Relaxed structures from a DFT study of a vacancy of Pb paired with a vacancy of O at the 180° domain wall on (100) in tetragonal PbTiO3

They can include metastable forms and reference structures, such as a clean host or a free molecule. Learned potentials proposed many of the starting structures, and made any amorphous part.

The defect with the wall at one place (O107Pb35Ti36), relaxed in r2SCAN+rVV10:
178
Lattice="8.2658 0 0 0 7.8106 0 0.0004 0.0001 35.1343" pbc="T T T"
O 1.981 1.879 0.005
O 6.112 1.873 0.002
O 1.982 5.772 0.006
O 6.112 5.781 0.002
O 0.048 1.916 1.943
O 4.181 1.917 1.942
Ti 1.86 1.998 1.927
Ti 5.994 1.998 1.926
O 0.048 5.822 1.942
O 4.182 5.82 1.942
Ti 1.86 5.903 1.928
Ti 5.994 5.903 1.928
O 2.112 3.877 1.989
O 6.245 3.877 1.984
O 2.112 7.782 1.983
O 6.244 7.782 1.986
Pb 3.755 0.029 3.862
Pb 7.888 0.03 3.862
O 2.169 1.922 3.921
O 6.303 1.924 3.921
Pb 3.755 3.934 3.862
Pb 7.888 3.934 3.861
O 2.17 5.83 3.921
O 6.302 5.828 3.92
Ti 1.864 1.956 5.842
Ti 5.996 1.956 5.842
Ti 1.863 5.862 5.842
Ti 5.997 5.861 5.842
O 0.091 1.933 5.877
O 4.224 1.933 5.875
O 2.186 3.89 5.884
O 6.319 3.89 5.883
O 0.091 5.838 5.875
O 4.224 5.838 5.875
O 2.187 7.795 5.884
O 6.319 7.795 5.883
Pb 3.776 0.029 7.772
Pb 7.908 0.03 7.772
O 2.199 1.926 7.828
O 6.328 1.927 7.828
Pb 3.776 3.934 7.772
Pb 7.909 3.933 7.772
O 2.197 5.834 7.827
O 6.329 5.832 7.827
O 0.1 1.923 9.814
O 4.234 1.925 9.824
Ti 1.907 2.004 9.762
Ti 6.043 2.006 9.764
O 2.179 3.882 9.779
O 6.312 3.883 9.782
O 0.099 5.831 9.818
O 4.233 5.831 9.82
Ti 1.907 5.909 9.761
Ti 6.042 5.91 9.76
O 2.181 7.788 9.785
O 6.314 7.788 9.783
Pb 4.061 0.172 11.665
Pb 8.197 0.179 11.67
O 2.083 1.876 11.732
O 6.233 1.871 11.733
Pb 4.065 4.083 11.671
Pb 8.207 4.086 11.677
O 2.085 5.772 11.728
O 6.224 5.78 11.73
Ti 6.342 5.902 13.649
O 4.027 1.916 13.661
O 8.153 1.917 13.692
Ti 2.215 1.994 13.657
Ti 6.337 1.998 13.659
O 1.96 3.873 13.712
O 6.087 3.876 13.713
O 4.023 5.821 13.658
O 8.153 5.817 13.666
Ti 2.213 5.903 13.655
O 1.962 7.782 13.704
O 6.09 7.781 13.719
Pb 4.448 0.044 15.587
Pb 0.315 0.051 15.583
Pb 0.324 3.91 15.581
Pb 4.449 3.914 15.587
O 1.917 5.829 15.642
O 6.027 5.825 15.644
O 1.927 1.917 15.655
O 6.002 1.929 15.65
O 8.112 1.922 17.539
Ti 6.359 5.856 17.54
Ti 2.2 1.956 17.607
Ti 6.349 1.959 17.596
O 1.889 3.888 17.604
O 6.019 3.896 17.605
O 3.977 5.837 17.645
Ti 2.183 5.857 17.558
O 8.131 5.854 17.575
O 1.884 7.79 17.618
O 6.016 7.79 17.595
O 3.971 1.935 17.666
Pb 0.294 3.958 19.515
Pb 4.391 4.067 19.464
O 1.845 5.821 19.527
O 6.021 5.846 19.543
Pb 4.436 7.723 19.457
Pb 0.298 7.776 19.48
O 1.776 1.929 19.578
O 6.152 1.913 19.581
O 1.938 0.029 21.417
O 1.753 3.791 21.449
O 6.064 0.009 21.48
Ti 2.253 1.94 21.52
O 4.069 2.001 21.458
Ti 5.914 2.003 21.485
O 6.159 3.858 21.481
O 3.921 5.81 21.463
Ti 6.409 5.923 21.509
O 8.157 5.854 21.467
Ti 2.13 5.965 21.53
O 6.113 1.923 23.392
O 1.91 1.972 23.367
O 1.952 5.73 23.422
O 6.012 5.833 23.433
Pb 0.304 3.976 23.458
Pb 4.453 7.74 23.526
Pb 4.349 4.056 23.557
Ti 2.165 1.915 25.278
O 3.955 1.95 25.316
Ti 6.403 1.934 25.316
O 3.96 5.824 25.328
Ti 2.143 5.922 25.335
O 8.149 1.951 25.423
O 1.867 3.872 25.381
O 6.039 3.897 25.363
O 8.168 5.818 25.394
Ti 6.413 5.867 25.382
O 6.012 7.793 25.383
O 1.977 7.791 25.454
Pb 0.316 0.031 27.279
Pb 4.422 0.02 27.285
O 1.898 1.943 27.34
O 6.01 1.935 27.31
Pb 0.33 3.882 27.285
Pb 4.433 3.891 27.263
O 1.894 5.819 27.338
O 6.031 5.845 27.311
Ti 2.206 1.952 29.245
Ti 6.328 1.953 29.244
Ti 2.204 5.855 29.246
O 3.981 1.935 29.282
O 8.1 1.929 29.281
O 1.887 3.889 29.314
O 6.006 3.893 29.278
O 3.976 5.843 29.282
O 8.101 5.848 29.299
Ti 6.334 5.857 29.257
O 1.881 7.796 29.288
O 6.006 7.797 29.279
Pb 0.29 0.025 31.179
Pb 4.424 0.027 31.183
O 1.87 1.92 31.239
O 6.004 1.931 31.229
Pb 0.294 3.932 31.185
Pb 4.421 3.933 31.178
O 1.871 5.841 31.24
O 6.002 5.834 31.23
O 3.97 1.925 33.224
O 8.1 1.927 33.228
Ti 2.162 2.003 33.166
Ti 6.292 2.006 33.167
O 1.889 3.883 33.187
O 6.021 3.884 33.186
O 3.97 5.832 33.225
O 8.1 5.831 33.227
Ti 2.161 5.911 33.167
Ti 6.292 5.909 33.173
O 1.888 7.789 33.201
O 6.021 7.789 33.185
Pb 0.005 0.178 35.077
Pb 4.136 0.179 35.081
Pb 0.009 4.08 35.078
Pb 4.13 4.084 35.083

The defect with the wall at one place (O107Pb35Ti36), relaxed in r2SCAN+rVV10:
178
Lattice="8.2658 0 0 0 7.8106 0 0.0004 0.0001 35.1343" pbc="T T T"
O 1.974 1.872 0.023
O 6.123 1.876 0.021
O 1.983 5.78 0.019
O 6.122 5.772 0.018
Ti 1.87 1.997 1.948
Ti 5.992 1.993 1.946
O 4.184 5.82 1.947
Ti 1.865 5.902 1.938
Ti 5.995 5.903 1.944
O 0.054 1.917 1.982
O 4.18 1.916 1.95
O 2.12 3.876 2.002
O 6.247 3.873 2.002
O 0.054 5.817 1.956
O 2.117 7.781 2.008
O 6.245 7.782 1.994
Pb 3.759 0.043 3.875
Pb 7.892 0.05 3.872
O 2.205 1.929 3.939
O 6.28 1.917 3.945
Pb 3.758 3.914 3.875
Pb 7.883 3.909 3.87
O 2.18 5.825 3.933
O 6.29 5.829 3.932
O 0.095 1.922 5.828
Ti 1.849 5.855 5.829
Ti 6.024 5.856 5.847
Ti 1.858 1.958 5.885
Ti 6.007 1.955 5.895
O 2.189 3.896 5.894
O 6.319 3.888 5.894
O 4.23 5.837 5.934
O 0.077 5.855 5.865
O 2.192 7.79 5.885
O 6.323 7.79 5.907
O 4.236 1.935 5.955
Pb 3.772 7.721 7.746
Pb 7.912 3.958 7.804
Pb 3.815 4.066 7.753
O 2.186 5.847 7.833
O 6.362 5.822 7.816
Pb 7.908 7.775 7.769
O 2.055 1.914 7.87
O 6.43 1.929 7.868
O 6.269 0.029 9.707
O 4.138 2.001 9.747
O 6.454 3.791 9.738
O 2.143 0.009 9.769
Ti 5.954 1.939 9.809
Ti 2.292 2.002 9.774
O 2.049 3.858 9.771
O 4.286 5.81 9.754
O 0.049 5.854 9.757
Ti 1.798 5.922 9.797
Ti 6.077 5.964 9.818
O 2.094 1.924 11.681
O 6.297 1.973 11.656
Pb 7.903 3.975 11.747
O 6.255 5.729 11.711
O 2.195 5.834 11.721
Pb 3.856 4.055 11.844
Pb 3.754 7.739 11.814
Ti 1.803 1.933 13.604
O 4.251 1.95 13.605
Ti 6.041 1.915 13.567
O 4.247 5.824 13.617
Ti 6.064 5.921 13.623
O 0.057 1.95 13.712
O 2.167 3.897 13.653
O 6.339 3.873 13.672
O 0.039 5.818 13.682
Ti 1.794 5.867 13.67
O 2.195 7.794 13.672
O 6.229 7.791 13.743
Pb 3.774 3.89 15.55
Pb 3.786 0.02 15.572
Pb 7.891 0.029 15.567
O 2.197 1.935 15.598
O 6.308 1.943 15.629
Pb 7.877 3.882 15.573
O 2.176 5.845 15.6
O 6.313 5.819 15.628
Ti 1.88 1.952 17.532
Ti 6.001 1.951 17.534
Ti 1.874 5.856 17.545
Ti 6.003 5.855 17.535
O 0.107 1.929 17.57
O 4.227 1.935 17.571
O 2.201 3.893 17.566
O 6.321 3.889 17.603
O 0.107 5.848 17.588
O 4.231 5.843 17.572
O 2.201 7.797 17.568
O 6.326 7.796 17.578
Pb 3.785 0.027 19.47
Pb 7.918 0.025 19.466
O 2.204 1.931 19.518
O 6.338 1.92 19.528
Pb 3.787 3.933 19.466
Pb 7.915 3.932 19.472
O 2.206 5.834 19.519
O 6.338 5.841 19.529
O 0.109 1.927 21.517
O 4.239 1.925 21.513
Ti 1.918 2.007 21.456
Ti 6.048 2.003 21.454
O 2.187 3.884 21.475
O 6.32 3.883 21.476
O 0.109 5.831 21.516
O 4.239 5.832 21.514
Ti 1.917 5.91 21.461
Ti 6.048 5.911 21.455
O 2.187 7.788 21.474
O 6.32 7.789 21.49
Pb 4.079 0.18 23.369
Pb 8.206 0.179 23.364
O 2.096 1.872 23.425
O 6.227 1.878 23.429
Pb 4.082 4.085 23.371
Pb 8.205 4.081 23.365
O 2.096 5.78 23.426
O 6.227 5.772 23.429
Ti 2.215 1.998 25.348
Ti 2.215 5.903 25.35
O 4.028 1.917 25.365
O 8.161 1.916 25.366
Ti 6.349 1.998 25.35
O 1.963 3.876 25.408
O 6.096 3.877 25.413
O 4.027 5.82 25.365
O 8.162 5.822 25.366
Ti 6.35 5.903 25.351
O 1.964 7.782 25.41
O 6.096 7.782 25.407
Pb 0.321 0.029 27.283
Pb 4.454 0.029 27.284
O 1.907 1.924 27.344
O 6.04 1.922 27.345
Pb 0.321 3.934 27.283
Pb 4.454 3.934 27.284
O 1.907 5.828 27.343
O 6.039 5.83 27.344
O 3.984 1.933 29.299
O 8.117 1.933 29.301
Ti 2.212 1.956 29.265
Ti 6.344 1.955 29.265
O 1.889 3.89 29.307
O 6.022 3.889 29.307
O 3.984 5.838 29.299
O 8.117 5.838 29.299
Ti 2.212 5.861 29.265
Ti 6.345 5.861 29.265
O 1.89 7.795 29.306
O 6.022 7.795 29.307
Pb 0.3 0.03 31.194
Pb 4.432 0.029 31.193
Pb 0.299 3.933 31.194
Pb 4.433 3.933 31.194
O 1.88 1.927 31.252
O 6.01 1.926 31.251
O 1.88 5.833 31.25
O 6.011 5.833 31.251
O 3.973 1.925 33.247
O 8.108 1.923 33.238
Ti 2.165 2.006 33.187
Ti 6.3 2.004 33.185
O 1.895 3.883 33.206
O 6.029 3.882 33.203
O 3.975 5.832 33.243
O 8.109 5.831 33.241
Ti 2.166 5.909 33.183
Ti 6.301 5.909 33.184
O 1.893 7.788 33.207
O 6.027 7.788 33.209
Pb 0.012 0.178 35.092
Pb 4.146 0.172 35.089
Pb 0.001 4.085 35.099
Pb 4.143 4.082 35.094

The defect with the wall at one place (O107Pb35Ti36), relaxed in r2SCAN+rVV10:
178
Lattice="8.2658 0 0 0 7.8106 0 0.0004 0.0001 35.1343" pbc="T T T"
O 1.965 1.875 0.012
O 6.099 1.877 0.01
O 1.966 5.782 0.011
O 6.098 5.78 0.01
Ti 1.848 1.997 1.932
Ti 5.981 1.997 1.932
Ti 1.848 5.902 1.931
Ti 5.981 5.902 1.931
O 0.036 1.916 1.953
O 4.168 1.917 1.95
O 2.1 3.878 1.995
O 6.232 3.877 1.995
O 0.036 5.823 1.951
O 4.169 5.822 1.95
O 2.1 7.783 1.994
O 6.232 7.783 1.992
Pb 3.744 0.029 3.862
Pb 7.877 0.029 3.862
O 2.16 1.923 3.929
O 6.289 1.923 3.929
Pb 3.744 3.933 3.863
Pb 7.877 3.933 3.862
O 2.159 5.831 3.928
O 6.29 5.831 3.928
Ti 1.853 1.955 5.848
Ti 5.988 1.954 5.849
Ti 1.853 5.86 5.846
Ti 5.988 5.86 5.845
O 0.081 1.934 5.879
O 4.215 1.934 5.889
O 2.176 3.891 5.889
O 6.31 3.89 5.891
O 0.081 5.84 5.881
O 4.215 5.84 5.885
O 2.175 7.796 5.895
O 6.31 7.796 5.895
Pb 3.767 0.025 7.771
Pb 7.898 0.024 7.774
O 2.18 1.935 7.84
O 6.33 1.932 7.837
Pb 3.766 3.93 7.769
Pb 7.899 3.926 7.771
O 2.187 5.83 7.835
O 6.326 5.832 7.833
O 4.221 1.93 9.813
Ti 1.912 1.992 9.776
Ti 6.025 1.994 9.776
O 2.188 3.884 9.807
O 6.319 3.883 9.794
O 0.101 5.827 9.828
O 4.229 5.828 9.815
Ti 1.901 5.908 9.765
Ti 6.027 5.904 9.762
O 2.178 7.793 9.788
O 6.311 7.791 9.784
O 0.102 1.939 9.856
Pb 8.145 4.027 11.632
Pb 4.034 0.181 11.69
Pb 8.156 0.176 11.678
O 2.141 1.879 11.748
O 6.196 1.879 11.737
Pb 3.992 4.047 11.655
O 2.125 5.794 11.734
O 6.229 5.787 11.73
O 8.154 1.909 13.618
Ti 6.361 5.894 13.632
Ti 2.201 2.002 13.704
Ti 6.348 2.009 13.693
O 1.979 3.877 13.709
O 6.096 3.883 13.713
O 4.015 5.828 13.734
O 8.175 5.84 13.661
Ti 2.172 5.902 13.652
O 1.952 7.78 13.724
O 6.093 7.775 13.701
O 4.015 1.905 13.754
Pb 4.461 7.746 15.536
Pb 0.303 3.981 15.608
Pb 4.379 4.112 15.552
O 1.875 5.809 15.627
O 6.048 5.837 15.645
Pb 0.308 7.802 15.561
O 1.792 1.921 15.674
O 6.198 1.893 15.68
O 1.96 0.028 17.514
O 4.092 2.007 17.537
O 1.766 3.783 17.545
O 6.086 0.005 17.582
Ti 2.275 1.945 17.611
Ti 5.937 2.015 17.573
O 6.194 3.854 17.579
O 3.94 5.798 17.553
Ti 6.432 5.93 17.599
O 8.184 5.853 17.557
Ti 2.146 5.976 17.62
O 6.128 1.919 19.488
O 1.938 1.969 19.462
Pb 0.323 3.976 19.549
O 1.973 5.726 19.515
O 6.032 5.829 19.526
Pb 4.367 4.062 19.646
Pb 4.482 7.745 19.611
Ti 2.187 1.915 21.368
O 3.977 1.947 21.414
Ti 6.423 1.933 21.405
O 3.98 5.821 21.422
Ti 2.163 5.922 21.424
O 8.169 1.949 21.515
O 1.888 3.869 21.477
O 6.06 3.895 21.459
O 8.188 5.816 21.486
Ti 6.432 5.865 21.472
O 6.032 7.791 21.477
O 1.997 7.789 21.55
Pb 0.334 0.026 23.369
Pb 4.438 0.015 23.373
O 1.918 1.941 23.434
O 6.031 1.933 23.404
Pb 0.348 3.878 23.375
Pb 4.45 3.885 23.351
O 1.913 5.818 23.432
O 6.051 5.845 23.404
Ti 2.224 1.943 25.335
Ti 6.345 1.943 25.332
Ti 2.222 5.846 25.336
Ti 6.351 5.848 25.345
O 3.998 1.936 25.373
O 8.117 1.93 25.373
O 1.905 3.888 25.41
O 6.024 3.892 25.375
O 3.993 5.844 25.374
O 8.118 5.849 25.39
O 1.9 7.795 25.386
O 6.024 7.796 25.377
O 1.885 1.93 27.336
O 6.019 1.94 27.326
Pb 0.307 3.899 27.277
Pb 4.434 3.9 27.269
O 1.886 5.849 27.337
O 6.017 5.843 27.327
Pb 0.304 7.803 27.271
Pb 4.435 7.804 27.273
Ti 2.194 1.948 29.251
O 3.966 1.938 29.293
O 8.097 1.939 29.295
Ti 6.326 1.95 29.25
O 1.871 3.893 29.295
O 6.003 3.894 29.294
O 3.967 5.844 29.293
O 8.096 5.844 29.294
Ti 2.195 5.856 29.252
Ti 6.325 5.855 29.255
O 1.872 7.798 29.304
O 6.003 7.799 29.293
Pb 0.281 0.026 31.181
Pb 4.413 0.026 31.18
O 1.861 1.934 31.243
O 5.993 1.931 31.24
Pb 0.281 3.929 31.18
Pb 4.413 3.93 31.18
O 1.86 5.834 31.243
O 5.994 5.837 31.24
O 3.957 1.928 33.233
O 8.089 1.928 33.233
Ti 2.149 2.005 33.172
Ti 6.281 2.005 33.172
O 1.876 3.885 33.201
O 6.009 3.885 33.196
O 3.957 5.833 33.233
O 8.089 5.833 33.234
Ti 2.149 5.91 33.171
Ti 6.281 5.91 33.173
O 1.877 7.791 33.198
O 6.009 7.79 33.197
Pb 4.127 0.175 35.081
Pb 8.261 0.175 35.08
Pb 4.127 4.08 35.08
Pb 8.263 4.079 35.078

The defect with the wall at one place (O107Pb35Ti36), relaxed in r2SCAN+rVV10:
178
Lattice="8.2658 0 0 0 7.8106 0 0.0004 0.0001 35.1343" pbc="T T T"
O 1.988 1.868 0.007
O 6.12 1.877 0.006
O 1.987 5.782 0.007
O 6.122 5.774 0.006
O 0.046 1.92 1.941
O 4.18 1.919 1.938
Ti 1.859 2.003 1.938
Ti 5.993 2.003 1.935
O 0.047 5.824 1.941
O 4.179 5.825 1.937
Ti 1.861 5.908 1.936
Ti 5.991 5.909 1.936
O 2.112 3.879 1.981
O 6.244 3.879 1.986
O 2.112 7.785 1.985
O 6.245 7.784 1.981
Pb 3.746 0.031 3.881
Pb 7.881 0.028 3.879
O 2.164 1.928 3.92
O 6.294 1.924 3.921
Pb 3.747 3.932 3.881
Pb 7.881 3.936 3.879
O 2.163 5.83 3.919
O 6.294 5.834 3.92
Ti 5.985 1.951 5.847
Ti 1.85 5.856 5.847
Ti 5.982 5.856 5.848
O 0.076 1.937 5.868
O 4.214 1.938 5.873
Ti 1.847 1.951 5.853
O 2.171 3.892 5.879
O 6.307 3.893 5.88
O 0.078 5.843 5.869
O 4.212 5.843 5.87
O 2.171 7.798 5.877
O 6.307 7.798 5.886
O 2.171 1.938 7.828
O 6.318 1.944 7.832
Pb 3.757 3.902 7.79
Pb 7.893 3.906 7.789
O 2.175 5.846 7.823
O 6.316 5.842 7.828
Pb 3.756 7.809 7.789
Pb 7.893 7.806 7.789
O 0.093 1.943 9.814
Ti 1.869 1.948 9.773
O 4.225 1.943 9.769
Ti 5.993 1.947 9.756
O 2.188 3.895 9.784
O 6.319 3.894 9.797
O 0.092 5.845 9.786
O 4.225 5.846 9.772
Ti 1.862 5.852 9.758
Ti 5.993 5.853 9.761
O 2.187 7.8 9.787
O 6.319 7.803 9.785
Pb 3.765 0.017 11.691
Pb 7.903 0.022 11.685
O 2.233 1.942 11.729
Pb 3.766 3.897 11.698
Pb 7.901 3.896 11.686
O 2.195 5.84 11.724
O 6.309 5.855 11.74
O 6.301 1.933 11.754
O 0.103 1.922 13.652
Ti 1.879 1.976 13.717
Ti 6.036 1.976 13.697
O 2.179 3.9 13.67
O 6.325 3.896 13.691
O 4.236 5.847 13.737
O 0.069 5.863 13.696
Ti 1.856 5.86 13.653
Ti 6.036 5.859 13.674
O 2.207 7.791 13.661
O 6.339 7.802 13.729
O 4.264 1.931 13.781
Pb 7.994 0.025 15.53
Pb 3.817 7.775 15.512
O 2.065 1.88 15.635
Pb 8.021 3.999 15.621
Pb 3.858 4.139 15.616
O 2.129 5.838 15.595
O 6.286 5.816 15.64
O 6.479 1.938 15.701
O 2.053 0.026 17.535
O 4.12 2.039 17.526
O 1.806 3.772 17.51
O 6.199 0.022 17.554
Ti 2.28 1.982 17.623
Ti 5.95 2.018 17.587
O 6.319 3.838 17.58
O 3.942 5.761 17.59
O 8.223 5.865 17.564
Ti 6.437 5.967 17.622
Ti 2.093 6.006 17.652
O 6.127 1.916 19.482
O 1.94 1.972 19.466
O 1.964 5.722 19.522
O 6.042 5.839 19.523
Pb 0.31 3.968 19.566
Pb 4.336 4.107 19.637
Pb 4.455 7.763 19.645
Ti 2.188 1.924 21.385
O 3.979 1.933 21.411
Ti 6.418 1.943 21.41
O 3.978 5.837 21.401
Ti 2.153 5.932 21.449
O 8.165 1.961 21.511
O 1.899 3.87 21.482
O 6.06 3.902 21.453
O 8.19 5.809 21.483
Ti 6.434 5.869 21.481
O 1.992 7.791 21.542
O 6.031 7.794 21.477
Pb 0.331 0.036 23.391
Pb 4.446 0.021 23.393
O 1.915 1.938 23.433
O 6.031 1.939 23.402
Pb 0.348 3.878 23.393
Pb 4.458 3.888 23.365
O 1.915 5.823 23.43
O 6.051 5.846 23.403
Ti 2.228 1.946 25.347
Ti 6.348 1.947 25.343
Ti 2.226 5.849 25.348
O 4.002 1.939 25.369
O 8.12 1.931 25.368
O 1.908 3.89 25.403
O 6.027 3.895 25.367
O 3.996 5.846 25.372
Ti 6.355 5.85 25.356
O 8.121 5.851 25.386
O 1.901 7.797 25.381
O 6.029 7.799 25.37
O 1.891 1.932 27.332
O 6.025 1.942 27.323
Pb 0.315 3.901 27.295
Pb 4.441 3.901 27.287
O 1.891 5.85 27.333
O 6.023 5.845 27.324
Pb 0.312 7.805 27.29
Pb 4.443 7.806 27.292
Ti 2.204 1.95 29.261
O 3.975 1.938 29.287
O 8.105 1.94 29.29
Ti 6.335 1.952 29.26
O 1.88 3.894 29.287
O 6.011 3.894 29.287
O 3.976 5.845 29.287
O 8.105 5.844 29.29
Ti 2.205 5.857 29.262
Ti 6.335 5.856 29.265
O 1.881 7.799 29.296
O 6.012 7.8 29.284
Pb 0.294 0.028 31.199
Pb 4.426 0.03 31.199
O 1.872 1.934 31.237
O 6.005 1.93 31.235
Pb 0.295 3.932 31.197
Pb 4.427 3.932 31.199
O 1.873 5.833 31.237
O 6.005 5.838 31.235
O 3.971 1.926 33.226
O 8.105 1.927 33.227
Ti 2.163 2.008 33.179
Ti 6.297 2.007 33.179
O 1.894 3.885 33.191
O 6.026 3.885 33.184
O 3.972 5.833 33.227
O 8.104 5.832 33.227
Ti 2.164 5.912 33.178
Ti 6.296 5.913 33.18
O 1.893 7.79 33.185
O 6.027 7.79 33.188
Pb 4.12 0.189 35.102
Pb 8.259 0.186 35.099
Pb 4.126 4.092 35.101
Pb 8.258 4.094 35.1

The defect with the wall at one place (O107Pb35Ti36), relaxed in r2SCAN+rVV10:
178
Lattice="8.2658 0 0 0 7.8106 0 0.0004 0.0001 35.1343" pbc="T T T"
O 2.021 1.867 0.002
O 6.155 1.87 0.002
O 2.022 5.776 0.002
O 6.154 5.774 0.002
O 0.067 1.921 1.929
O 4.2 1.921 1.926
Ti 1.878 2.007 1.941
Ti 6.011 2.007 1.939
O 0.067 5.826 1.927
O 4.2 5.826 1.927
Ti 1.878 5.912 1.939
Ti 6.011 5.912 1.939
O 2.137 3.88 1.971
O 6.27 3.88 1.974
O 2.137 7.786 1.974
O 6.27 7.785 1.972
Pb 3.76 0.031 3.896
Pb 7.893 0.03 3.895
O 2.18 1.928 3.913
O 6.31 1.926 3.913
Pb 3.76 3.933 3.896
Pb 7.893 3.934 3.895
O 2.179 5.832 3.912
O 6.312 5.833 3.913
O 0.089 1.938 5.859
O 4.224 1.938 5.864
Ti 1.859 1.951 5.857
Ti 5.995 1.951 5.854
O 2.183 3.893 5.868
O 6.318 3.893 5.869
O 0.09 5.843 5.86
O 4.223 5.843 5.862
Ti 1.86 5.856 5.851
Ti 5.994 5.856 5.852
O 2.184 7.798 5.867
O 6.318 7.798 5.872
O 2.18 1.938 7.821
O 6.322 1.942 7.822
Pb 3.763 3.9 7.804
Pb 7.898 3.902 7.804
O 2.183 5.846 7.817
O 6.322 5.843 7.819
Pb 3.763 7.807 7.803
Pb 7.897 7.804 7.804
O 0.095 1.942 9.798
Ti 1.869 1.945 9.775
O 4.227 1.942 9.768
Ti 5.996 1.944 9.766
O 2.19 3.894 9.775
O 6.321 3.893 9.781
O 0.097 5.846 9.774
Ti 1.865 5.849 9.76
O 4.228 5.846 9.763
Ti 5.995 5.85 9.763
O 2.19 7.799 9.779
O 6.32 7.801 9.774
Pb 3.766 0.018 11.709
Pb 7.9 0.018 11.708
O 2.219 1.944 11.725
O 6.304 1.936 11.74
Pb 3.764 3.878 11.713
Pb 7.9 3.876 11.705
O 2.195 5.842 11.723
O 6.309 5.85 11.729
O 0.094 1.928 13.642
Ti 1.855 5.855 13.645
O 4.248 1.941 13.738
Ti 1.859 1.954 13.724
Ti 6.016 1.958 13.711
O 2.18 3.901 13.675
O 6.326 3.895 13.683
O 4.232 5.84 13.73
Ti 6.019 5.847 13.658
O 0.082 5.86 13.678
O 2.199 7.793 13.66
O 6.329 7.797 13.704
O 2.079 1.903 15.641
Pb 7.941 3.979 15.636
Pb 3.77 4.064 15.607
O 6.359 5.828 15.615
O 2.178 5.853 15.618
Pb 3.761 7.736 15.569
Pb 7.9 7.781 15.593
O 6.416 1.935 15.681
O 2.095 0.021 17.529
O 6.222 0.024 17.531
O 1.916 3.82 17.503
O 4.274 5.783 17.519
Ti 2.271 1.985 17.634
O 4.113 2.028 17.583
Ti 5.939 1.995 17.613
O 6.393 3.808 17.57
O 0.023 5.872 17.553
Ti 6.082 5.945 17.607
Ti 1.797 5.989 17.629
O 6.122 1.913 19.491
O 1.878 1.981 19.456
O 2.029 5.725 19.497
O 6.071 5.82 19.545
Pb 0.229 3.998 19.573
Pb 4.266 4.09 19.698
Pb 4.351 7.784 19.718
Ti 2.142 1.938 21.39
O 3.945 1.934 21.362
Ti 6.407 1.946 21.42
O 3.968 5.84 21.414
Ti 2.131 5.935 21.447
O 8.157 1.976 21.51
O 1.895 3.877 21.47
O 6.045 3.896 21.46
O 8.19 5.801 21.461
Ti 6.423 5.881 21.466
O 1.98 7.792 21.511
O 6.013 7.796 21.482
Pb 0.325 0.034 23.414
Pb 4.442 0.014 23.421
O 1.905 1.936 23.421
O 6.013 1.937 23.4
Pb 0.336 3.889 23.41
Pb 4.459 3.902 23.388
O 1.901 5.834 23.422
O 6.047 5.845 23.405
Ti 6.344 1.948 25.35
Ti 2.224 1.948 25.351
O 3.995 1.939 25.367
O 8.115 1.932 25.356
O 1.902 3.892 25.387
O 6.024 3.896 25.362
O 3.99 5.848 25.362
Ti 2.22 5.85 25.355
Ti 6.354 5.851 25.359
O 8.121 5.853 25.379
O 1.894 7.8 25.371
O 6.024 7.8 25.364
O 1.89 1.935 27.324
O 6.026 1.942 27.317
Pb 0.317 3.903 27.31
Pb 4.445 3.904 27.304
O 1.893 5.849 27.325
O 6.022 5.845 27.32
Pb 0.314 7.808 27.305
Pb 4.446 7.807 27.309
O 3.981 1.939 29.279
O 8.112 1.94 29.283
Ti 2.21 1.952 29.266
Ti 6.342 1.953 29.267
O 1.885 3.894 29.276
O 6.018 3.895 29.277
O 3.981 5.845 29.282
O 8.112 5.844 29.281
Ti 2.211 5.859 29.268
Ti 6.342 5.857 29.27
O 1.886 7.799 29.283
O 6.018 7.8 29.276
Pb 0.305 0.032 31.214
Pb 4.438 0.032 31.214
O 1.885 1.931 31.23
O 6.016 1.929 31.228
Pb 0.305 3.935 31.213
Pb 4.438 3.936 31.213
O 1.884 5.833 31.23
O 6.018 5.835 31.228
O 3.99 1.924 33.218
O 8.123 1.924 33.217
Ti 2.18 2.01 33.182
Ti 6.312 2.01 33.183
O 1.917 3.883 33.177
O 6.05 3.883 33.173
O 3.99 5.829 33.217
O 8.123 5.83 33.218
Ti 2.18 5.915 33.182
Ti 6.312 5.915 33.184
O 1.917 7.788 33.174
O 6.05 7.788 33.174
Pb 4.107 0.198 35.121
Pb 8.243 0.198 35.118
Pb 4.108 4.103 35.12
Pb 8.243 4.103 35.118
